Relaxed structures from a DFT study of Ti on Si's site at the C core of the Frank partial of vacancy type in SiC (P63mc)

They can include metastable forms and reference structures, such as a clean host or a free molecule. Learned potentials proposed many of the starting structures, and made any amorphous part.

The defect in the dipole's cell (C360Si359Ti), relaxed in r2SCAN:
720
Lattice="15.9459 -19.0004 0.0069 16.0182 19.0004 0.1043 0 0 12.3107" pbc="T T T"
C 15.937 -9.074 0.032
Si 19.474 -8.433 0.049
Si 10.67 -5.582 0.028
C 21.253 -8.994 0.051
C 14.199 -6.49 0.055
C 19.482 -6.545 0.073
Si 15.984 -5.93 0.071
Si 21.237 -5.865 0.075
C 16.034 -4.06 0.108
C 21.254 -3.999 0.095
C 10.732 -3.719 0.089
Si 17.797 -3.438 0.112
Si 12.562 -3.341 0.114
C 8.987 2.862 0.114
Si 21.248 3.989 0.148
C 10.688 5.603 0.114
Si 7.115 5.75 0.064
C 21.275 5.849 0.108
C 16.01 5.929 0.124
Si 12.457 6.373 0.119
Si 17.77 6.57 0.117
C 7.126 7.657 0.063
C 12.468 8.252 0.096
C 17.768 8.462 0.092
Si 10.66 8.681 0.086
Si 15.991 9.078 0.091
C 10.664 10.562 0.064
C 17.874 -1.565 0.152
C 12.694 -1.514 0.19
Si 10.983 -0.875 0.239
Si 16.134 -0.936 0.163
Si 21.359 -0.914 0.152
C 16.127 0.929 0.195
Si 14.391 1.549 0.209
Si 19.54 1.55 0.224
C 14.294 3.408 0.163
C 19.492 3.421 0.158
Si 10.733 3.744 0.152
Si 16.032 4.055 0.154
C 11.043 0.914 0.293
C 21.276 0.915 0.306
Si 9.222 1.02 0.391
Si 6.347 0.231 1.216
C 4.488 -0.356 1.339
C 25.257 0.46 1.345
C 8.003 -3.323 1.427
C 2.626 -2.901 1.442
Si 4.456 -2.306 1.416
Si 0.785 0.326 1.421
C 16.779 -16.751 1.465
C 18.614 -14.197 1.516
C 13.231 -14.038 1.499
Si 15.029 -13.488 1.511
Si 20.402 -13.512 1.544
C 15.041 -11.57 1.542
C 9.73 -11.102 1.52
Si 13.286 -10.824 1.537
C 7.945 -8.395 1.508
Si 11.517 -8.152 1.544
C 6.168 -5.677 1.478
Si 7.976 -5.232 1.469
Si 24.228 -1.104 1.539
C 30.889 -0.306 1.534
Si 27.184 0.53 1.477
C 6.345 2.289 1.472
Si 2.66 2.881 1.464
C 20.399 -11.584 1.571
Si 18.606 -10.993 1.56
C 18.599 -9.094 1.581
C 13.268 -8.933 1.557
C 23.925 -8.746 1.599
Si 16.831 -8.456 1.578
Si 22.119 -8.304 1.595
C 16.846 -6.567 1.606
C 22.119 -6.436 1.61
C 11.527 -6.271 1.566
Si 18.612 -5.936 1.615
Si 13.345 -5.835 1.598
Si 23.867 -5.711 1.6
C 18.649 -4.064 1.644
C 13.407 -3.986 1.647
C 23.845 -3.891 1.598
Si 20.398 -3.404 1.643
Si 9.823 -3.016 1.62
Si 25.498 -2.977 1.592
C 29.108 -2.934 1.565
C 27.364 2.52 1.561
Si 29.185 3.026 1.573
Si 8.037 3.308 1.627
Si 23.877 3.798 1.578
C 8.027 5.219 1.614
C 23.932 5.644 1.589
Si 25.753 6.001 1.602
Si 9.776 6.096 1.644
Si 20.414 6.507 1.645
C 9.797 7.98 1.627
Si 7.982 8.375 1.603
C 15.123 8.422 1.635
C 20.417 8.389 1.623
Si 23.993 8.718 1.612
Si 13.329 8.94 1.631
Si 18.655 9.077 1.626
C 13.32 10.84 1.607
C 18.642 10.976 1.607
Si 11.511 11.298 1.601
Si 22.204 11.412 1.604
Si 16.858 11.633 1.604
C 11.496 13.213 1.588
C 16.842 13.556 1.582
Si 13.217 14.087 1.58
Si 18.639 14.174 1.575
Si 14.969 16.755 1.553
Si 15.188 -3.419 1.655
C 15.279 -1.555 1.701
C 20.492 -1.544 1.685
Si 13.552 -0.917 1.727
Si 18.732 -0.938 1.696
Si 16.96 1.561 1.733
C 11.679 3.319 1.703
C 16.896 3.437 1.697
C 22.092 3.358 1.691
Si 13.41 3.988 1.696
Si 18.641 4.054 1.692
C 13.371 5.84 1.662
C 18.64 5.93 1.659
Si 15.125 6.535 1.659
C 9.952 -1.183 1.806
C 13.569 0.925 1.758
C 18.697 0.927 1.753
Si 11.828 1.504 1.808
Si 22.167 1.513 1.883
C 8.764 -0.07 2.04
C 7.28 -0.558 2.6
Si 24.477 1.274 2.831
Si 7.18 -2.51 2.906
C 1.714 -0.323 2.95
Si 3.561 0.309 2.912
C 14.038 -16.691 3.002
Si 15.869 -16.096 3.01
C 15.911 -14.171 3.044
Si 12.381 -13.298 3.043
Si 8.848 -7.854 3.044
C 8.836 -5.953 3.026
Si 5.314 -4.948 3.008
C 5.345 -3.002 2.967
C 28.057 -0.27 3.038
C 3.582 2.241 2.994
Si 5.4 2.914 3.019
Si 17.709 -13.552 3.058
C 17.716 -11.634 3.091
C 12.383 -11.385 3.071
Si 15.942 -10.968 3.086
Si 21.263 -10.881 3.118
Si 10.637 -10.572 3.062
C 15.937 -9.074 3.11
C 21.253 -8.993 3.128
C 10.601 -8.681 3.075
Si 14.18 -8.367 3.104
Si 19.474 -8.433 3.126
Si 24.799 -8.04 3.139
C 14.201 -6.49 3.133
C 24.801 -6.17 3.138
Si 15.985 -5.93 3.149
Si 10.665 -5.575 3.102
Si 26.522 -5.269 3.134
Si 22.992 -3.317 3.136
C 26.493 -3.339 3.127
Si 28.156 -2.334 3.099
C 23.155 -1.421 3.11
Si 29.957 0.356 3.07
C 24.697 3.092 3.095
Si 26.542 3.324 3.111
C 5.379 4.877 3.074
C 26.6 5.245 3.136
Si 7.115 5.749 3.139
Si 23.073 6.326 3.14
C 7.126 7.656 3.139
C 23.075 8.199 3.148
C 10.663 10.562 3.142
C 21.304 10.846 3.145
C 15.975 10.981 3.147
Si 14.175 11.552 3.142
Si 19.539 11.586 3.142
C 14.147 13.494 3.122
C 19.529 13.507 3.119
Si 15.928 14.188 3.117
C 15.901 16.118 3.094
Si 17.725 16.752 3.082
C 19.482 -6.545 3.151
Si 21.237 -5.865 3.153
C 16.036 -4.06 3.187
C 21.254 -3.999 3.173
C 10.712 -3.711 3.155
Si 17.798 -3.438 3.19
Si 12.553 -3.338 3.187
C 17.875 -1.565 3.23
Si 16.134 -0.936 3.241
Si 21.359 -0.915 3.23
C 8.987 2.864 3.192
C 14.294 3.408 3.24
C 19.492 3.42 3.235
Si 10.733 3.744 3.23
Si 21.248 3.988 3.226
Si 16.032 4.055 3.232
C 10.688 5.603 3.192
C 21.275 5.849 3.185
C 16.01 5.929 3.202
Si 12.457 6.374 3.196
Si 17.77 6.57 3.194
C 12.468 8.252 3.174
C 17.768 8.463 3.169
Si 10.66 8.681 3.163
Si 21.321 8.955 3.158
Si 15.991 9.078 3.169
C 12.692 -1.512 3.268
Si 10.981 -0.872 3.317
C 16.127 0.929 3.273
Si 14.391 1.549 3.286
Si 19.54 1.55 3.302
C 11.043 0.916 3.372
C 21.276 0.915 3.384
Si 9.222 1.024 3.47
Si 6.349 0.238 4.294
C 4.487 -0.353 4.417
C 25.257 0.46 4.423
C 16.778 -16.75 4.542
Si 7.972 -5.226 4.546
C 7.997 -3.315 4.488
C 2.624 -2.9 4.519
Si 4.452 -2.303 4.492
Si 0.783 0.326 4.497
C 6.343 2.296 4.549
Si 2.658 2.883 4.54
C 18.613 -14.195 4.592
C 13.231 -14.038 4.577
Si 15.029 -13.487 4.588
Si 20.4 -13.507 4.617
C 15.041 -11.57 4.619
C 20.399 -11.58 4.647
C 9.73 -11.101 4.597
Si 18.606 -10.992 4.637
Si 13.286 -10.823 4.614
C 13.267 -8.932 4.634
C 7.944 -8.392 4.581
Si 11.516 -8.15 4.619
C 11.524 -6.268 4.639
C 6.166 -5.675 4.556
C 29.108 -2.934 4.642
Si 24.228 -1.104 4.617
C 30.888 -0.305 4.611
Si 27.184 0.53 4.555
C 27.364 2.52 4.639
Si 14.968 16.755 4.629
C 18.598 -9.094 4.658
C 23.925 -8.746 4.677
Si 16.83 -8.456 4.656
Si 22.119 -8.304 4.672
C 16.847 -6.567 4.684
C 22.119 -6.436 4.688
Si 18.612 -5.936 4.693
Si 13.343 -5.834 4.673
Si 23.866 -5.711 4.678
C 18.649 -4.064 4.722
C 13.403 -3.985 4.72
C 23.845 -3.891 4.675
Si 15.186 -3.419 4.73
Si 20.398 -3.405 4.721
Si 9.817 -3.012 4.695
Si 25.498 -2.977 4.669
Si 29.185 3.026 4.651
Si 8.036 3.313 4.703
Si 23.877 3.798 4.655
C 8.026 5.222 4.691
C 23.932 5.644 4.667
C 13.371 5.84 4.74
C 18.64 5.93 4.737
Si 25.753 6.001 4.679
Si 9.776 6.098 4.722
Si 15.125 6.535 4.736
Si 20.414 6.507 4.722
C 9.797 7.981 4.704
Si 7.982 8.376 4.68
C 15.123 8.422 4.712
C 20.417 8.389 4.7
Si 23.993 8.719 4.687
Si 13.329 8.941 4.708
Si 18.655 9.077 4.704
C 13.32 10.841 4.685
C 18.642 10.976 4.685
Si 11.511 11.298 4.678
Si 22.203 11.414 4.682
Si 16.858 11.633 4.681
C 11.496 13.213 4.666
C 16.841 13.556 4.66
Si 13.217 14.087 4.657
Si 18.639 14.175 4.653
C 15.278 -1.554 4.778
C 20.492 -1.544 4.763
Si 13.55 -0.917 4.805
Si 18.733 -0.938 4.773
C 13.57 0.925 4.835
C 18.697 0.927 4.831
Si 16.959 1.561 4.811
C 11.68 3.319 4.782
C 16.895 3.438 4.774
C 22.092 3.358 4.769
Si 13.41 3.988 4.774
Si 18.641 4.054 4.77
C 9.947 -1.179 4.885
Si 11.83 1.504 4.885
Si 22.167 1.513 4.961
C 8.762 -0.06 5.12
C 7.278 -0.545 5.684
Si 24.477 1.274 5.909
C 5.34 -3 6.043
Si 7.171 -2.501 5.976
C 1.711 -0.321 6.026
Si 3.555 0.314 5.986
C 14.038 -16.691 6.08
Si 15.87 -16.096 6.088
C 15.911 -14.171 6.122
Si 17.71 -13.552 6.136
Si 12.381 -13.299 6.121
C 12.384 -11.386 6.149
Si 10.638 -10.573 6.139
Si 8.85 -7.859 6.119
C 8.839 -5.965 6.096
Si 5.314 -4.947 6.087
C 28.057 -0.27 6.116
Si 29.957 0.356 6.148
C 3.579 2.247 6.068
Si 5.391 2.937 6.087
C 5.374 4.89 6.146
C 17.716 -11.634 6.169
Si 15.942 -10.968 6.164
Si 21.263 -10.881 6.196
C 15.937 -9.073 6.187
C 21.252 -8.993 6.206
C 10.603 -8.683 6.151
Si 14.18 -8.367 6.181
Si 19.473 -8.432 6.204
Si 24.799 -8.04 6.217
C 14.199 -6.49 6.209
C 19.482 -6.545 6.228
C 24.801 -6.17 6.216
Si 15.984 -5.93 6.226
Si 21.237 -5.865 6.23
Si 10.665 -5.578 6.177
Si 26.522 -5.269 6.211
C 10.718 -3.712 6.226
Si 22.992 -3.317 6.214
C 26.493 -3.339 6.205
Si 28.157 -2.334 6.177
C 23.155 -1.421 6.188
C 24.697 3.092 6.172
Si 26.542 3.324 6.189
C 26.601 5.246 6.213
Si 7.114 5.753 6.216
Si 23.073 6.327 6.218
C 7.126 7.659 6.216
C 23.076 8.201 6.225
C 17.768 8.463 6.247
Si 10.66 8.681 6.241
Si 21.321 8.954 6.235
Si 15.991 9.078 6.247
C 10.663 10.563 6.219
C 21.304 10.844 6.222
C 15.975 10.981 6.224
Si 14.175 11.552 6.22
Si 19.539 11.586 6.22
C 14.147 13.494 6.199
C 19.529 13.508 6.197
Si 15.928 14.188 6.195
C 15.898 16.118 6.17
Si 17.721 16.753 6.157
C 16.034 -4.06 6.263
C 21.254 -3.999 6.251
Si 17.797 -3.438 6.268
Si 12.555 -3.339 6.263
C 17.874 -1.565 6.308
C 12.689 -1.512 6.346
Si 16.134 -0.936 6.319
Si 21.359 -0.914 6.308
C 8.99 2.873 6.268
C 14.294 3.409 6.318
C 19.492 3.421 6.313
Si 10.734 3.748 6.307
Si 21.248 3.989 6.303
Si 16.032 4.055 6.309
C 10.689 5.606 6.27
C 21.275 5.849 6.263
C 16.01 5.929 6.279
Si 12.458 6.375 6.274
Si 17.77 6.57 6.272
C 12.468 8.253 6.252
Si 10.975 -0.874 6.396
C 16.127 0.929 6.35
Si 14.39 1.549 6.364
Si 19.54 1.55 6.38
C 11.048 0.915 6.45
C 21.276 0.915 6.461
Si 9.231 1.039 6.545
Si 6.323 0.308 7.353
C 8.021 -3.364 7.514
C 4.481 -0.341 7.491
C 25.257 0.46 7.5
C 16.779 -16.75 7.621
C 6.166 -5.682 7.632
Si 7.975 -5.247 7.617
C 2.618 -2.896 7.592
Si 4.447 -2.296 7.566
Si 0.785 0.326 7.576
Si 27.184 0.53 7.633
C 6.329 2.334 7.609
Si 2.659 2.884 7.619
C 18.614 -14.195 7.671
C 13.232 -14.038 7.654
Si 15.03 -13.488 7.666
Si 20.402 -13.509 7.697
C 15.042 -11.57 7.697
C 20.399 -11.582 7.726
C 9.731 -11.101 7.675
Si 18.606 -10.993 7.715
Si 13.286 -10.824 7.692
C 18.598 -9.094 7.736
C 13.268 -8.932 7.712
Si 16.83 -8.456 7.733
C 7.946 -8.392 7.659
Si 11.516 -8.151 7.696
C 11.524 -6.27 7.716
Si 25.498 -2.977 7.747
C 29.108 -2.933 7.72
Si 24.228 -1.104 7.694
C 30.889 -0.306 7.69
C 27.364 2.52 7.717
Si 29.185 3.026 7.728
Si 23.877 3.799 7.733
C 23.932 5.645 7.744
C 11.496 13.213 7.744
C 16.842 13.557 7.738
Si 13.217 14.088 7.735
Si 18.64 14.176 7.732
Si 14.969 16.755 7.708
C 23.925 -8.746 7.755
Si 22.119 -8.304 7.75
C 16.846 -6.567 7.761
C 22.119 -6.436 7.766
Si 18.611 -5.936 7.771
Si 13.343 -5.834 7.75
Si 23.866 -5.711 7.756
C 18.648 -4.064 7.8
C 13.403 -3.985 7.797
C 23.845 -3.891 7.753
Si 15.186 -3.419 7.808
Si 20.398 -3.405 7.798
Si 9.824 -3.024 7.771
C 20.492 -1.544 7.84
Si 8.033 3.319 7.777
C 22.092 3.358 7.847
Si 18.641 4.054 7.847
C 8.026 5.226 7.768
C 13.371 5.84 7.818
C 18.64 5.93 7.814
Si 25.753 6.001 7.757
Si 9.776 6.099 7.799
Si 15.125 6.535 7.814
Si 20.414 6.507 7.799
C 9.797 7.982 7.782
Si 7.981 8.376 7.758
C 15.123 8.422 7.79
C 20.417 8.389 7.778
Si 23.994 8.719 7.765
Si 13.329 8.941 7.786
Si 18.655 9.076 7.781
C 13.32 10.841 7.763
C 18.642 10.975 7.762
Si 11.511 11.298 7.756
Si 22.202 11.409 7.758
Si 16.859 11.633 7.759
C 15.278 -1.554 7.855
Si 13.55 -0.917 7.882
Si 18.732 -0.938 7.851
C 13.57 0.925 7.914
C 18.697 0.927 7.908
Si 16.959 1.561 7.889
C 11.678 3.32 7.86
C 16.896 3.438 7.852
Si 13.41 3.989 7.852
C 9.931 -1.182 7.968
Si 11.83 1.505 7.965
Si 22.167 1.513 8.039
C 8.763 -0.009 8.18
C 7.267 -0.357 8.752
Si 24.477 1.274 8.986
C 5.285 -3.019 9.118
Ti 7.228 -2.427 9.102
C 1.714 -0.321 9.106
Si 3.561 0.314 9.068
C 3.582 2.246 9.149
C 14.038 -16.692 9.158
Si 15.871 -16.096 9.166
C 15.912 -14.171 9.2
Si 17.71 -13.553 9.214
Si 12.381 -13.299 9.199
C 17.716 -11.634 9.247
C 12.384 -11.386 9.226
Si 15.942 -10.969 9.242
Si 10.638 -10.573 9.217
C 10.604 -8.683 9.229
Si 8.851 -7.859 9.199
C 8.84 -5.963 9.18
Si 5.319 -4.955 9.163
C 28.057 -0.27 9.194
Si 29.958 0.356 9.226
Si 5.396 2.928 9.174
C 24.697 3.092 9.25
C 5.378 4.884 9.23
C 15.901 16.118 9.25
Si 17.724 16.753 9.238
Si 21.263 -10.881 9.275
C 15.937 -9.074 9.265
C 21.252 -8.994 9.284
Si 14.18 -8.367 9.258
Si 19.473 -8.433 9.282
Si 24.799 -8.04 9.295
C 14.199 -6.49 9.287
C 19.482 -6.545 9.306
C 24.801 -6.17 9.293
Si 15.984 -5.93 9.304
Si 21.237 -5.865 9.308
Si 10.666 -5.58 9.256
Si 26.522 -5.269 9.289
C 16.034 -4.06 9.34
C 21.254 -3.999 9.329
C 10.718 -3.716 9.309
Si 17.797 -3.438 9.345
Si 12.555 -3.34 9.341
Si 22.992 -3.317 9.292
C 26.493 -3.339 9.283
Si 28.157 -2.334 9.254
C 23.155 -1.421 9.266
C 8.983 2.873 9.347
Si 26.543 3.324 9.266
C 26.601 5.245 9.291
C 10.687 5.605 9.347
Si 7.115 5.752 9.296
C 21.275 5.849 9.341
Si 23.074 6.327 9.295
Si 17.77 6.57 9.349
C 7.126 7.658 9.295
C 23.076 8.201 9.303
C 12.468 8.253 9.329
C 17.768 8.463 9.325
Si 10.66 8.681 9.319
Si 21.321 8.953 9.313
Si 15.992 9.078 9.324
C 10.663 10.563 9.297
C 21.304 10.842 9.3
C 15.975 10.981 9.302
Si 14.175 11.552 9.297
Si 19.538 11.583 9.298
C 14.148 13.494 9.277
C 19.529 13.501 9.275
Si 15.929 14.188 9.273
C 17.874 -1.565 9.385
C 12.69 -1.513 9.421
Si 16.134 -0.936 9.396
Si 21.359 -0.915 9.385
C 16.127 0.929 9.428
Si 14.391 1.549 9.442
C 14.294 3.408 9.396
C 19.492 3.421 9.391
Si 10.732 3.747 9.385
Si 21.248 3.989 9.381
Si 16.032 4.055 9.387
C 16.01 5.929 9.357
Si 12.457 6.374 9.352
Si 10.977 -0.874 9.473
C 11.045 0.916 9.53
C 21.276 0.915 9.539
Si 19.54 1.55 9.457
Si 9.226 1.038 9.626
Si 6.361 0.276 10.438
C 4.495 -0.345 10.57
C 25.257 0.46 10.578
C 16.779 -16.751 10.699
C 18.615 -14.196 10.749
C 13.232 -14.038 10.732
Si 15.03 -13.488 10.744
C 7.948 -8.393 10.739
C 6.17 -5.683 10.712
Si 7.988 -5.259 10.719
C 8.057 -3.399 10.737
C 2.619 -2.898 10.681
Si 4.449 -2.3 10.653
Si 0.785 0.326 10.654
Si 27.184 0.53 10.71
C 6.341 2.308 10.711
Si 2.66 2.882 10.698
Si 20.403 -13.511 10.778
C 15.042 -11.57 10.775
C 20.4 -11.583 10.805
C 9.731 -11.102 10.753
Si 18.606 -10.993 10.793
Si 13.286 -10.824 10.77
C 18.598 -9.094 10.814
C 13.268 -8.933 10.79
C 23.925 -8.746 10.833
Si 16.83 -8.456 10.811
Si 22.119 -8.304 10.828
Si 11.516 -8.152 10.775
C 16.846 -6.567 10.839
C 22.119 -6.436 10.844
C 11.525 -6.271 10.796
Si 18.611 -5.936 10.848
Si 13.343 -5.834 10.829
Si 23.866 -5.711 10.833
C 23.845 -3.891 10.831
Si 25.498 -2.977 10.825
C 29.108 -2.934 10.798
Si 24.228 -1.104 10.772
C 30.89 -0.305 10.768
C 27.364 2.52 10.794
Si 29.185 3.026 10.806
Si 23.877 3.799 10.811
C 8.027 5.223 10.848
C 23.932 5.645 10.822
Si 25.753 6.001 10.835
Si 7.982 8.376 10.837
Si 23.994 8.719 10.844
C 13.32 10.841 10.84
C 18.642 10.974 10.841
Si 11.511 11.298 10.834
Si 22.203 11.409 10.837
Si 16.859 11.633 10.837
C 11.496 13.213 10.821
C 16.842 13.556 10.815
Si 13.217 14.088 10.813
Si 18.64 14.174 10.809
Si 14.97 16.755 10.786
C 18.648 -4.064 10.877
C 13.404 -3.985 10.876
Si 15.186 -3.419 10.886
Si 20.398 -3.405 10.876
Si 9.842 -3.036 10.873
C 15.279 -1.555 10.933
C 20.491 -1.544 10.918
Si 18.732 -0.938 10.928
Si 8.035 3.316 10.862
C 11.679 3.319 10.936
C 16.896 3.437 10.93
C 22.092 3.358 10.924
Si 13.41 3.988 10.929
Si 18.641 4.054 10.925
C 13.371 5.84 10.895
C 18.64 5.93 10.892
Si 9.776 6.098 10.878
Si 15.125 6.535 10.892
Si 20.414 6.507 10.877
C 9.797 7.982 10.86
C 15.123 8.422 10.868
C 20.417 8.389 10.856
Si 13.329 8.94 10.864
Si 18.655 9.076 10.859
C 9.953 -1.193 11.038
Si 13.551 -0.917 10.959
C 13.57 0.925 10.991
C 18.697 0.927 10.986
Si 11.831 1.505 11.042
Si 16.959 1.561 10.967
Si 22.167 1.513 11.116
C 8.77 -0.077 11.27
C 7.29 -0.571 11.807
Si 7.19 -2.528 12.148
Si 3.564 0.311 12.143
Si 24.477 1.274 12.064
C 14.038 -16.692 12.235
Si 15.87 -16.096 12.243
Si 5.316 -4.951 12.24
C 5.348 -3.005 12.2
C 1.716 -0.322 12.183
C 3.582 2.243 12.228
C 15.911 -14.171 12.278
Si 17.71 -13.553 12.292
Si 12.381 -13.299 12.276
C 17.716 -11.635 12.324
C 12.384 -11.386 12.304
Si 15.942 -10.969 12.319
Si 10.638 -10.574 12.295
C 10.605 -8.685 12.308
Si 14.18 -8.367 12.336
Si 8.853 -7.865 12.283
C 8.845 -5.977 12.27
Si 28.157 -2.334 12.332
C 23.155 -1.421 12.343
C 28.057 -0.27 12.271
Si 29.958 0.356 12.304
Si 5.398 2.92 12.256
C 24.697 3.092 12.328
Si 26.542 3.324 12.344
C 5.379 4.88 12.31
C 15.899 16.118 12.329
Si 17.722 16.753 12.318
Si 21.263 -10.882 12.353
Si 24.799 -8.041 12.373
C 24.801 -6.17 12.371
Si 26.522 -5.269 12.367
Si 22.992 -3.317 12.369
C 26.493 -3.339 12.361
C 26.6 5.246 12.369
Si 23.074 6.327 12.373
C 23.076 8.201 12.381
Si 21.321 8.954 12.391
C 21.304 10.843 12.379
C 15.975 10.981 12.38
Si 14.175 11.552 12.375
Si 19.539 11.585 12.375
C 14.147 13.494 12.355
C 19.53 13.506 12.352
Si 15.929 14.188 12.35
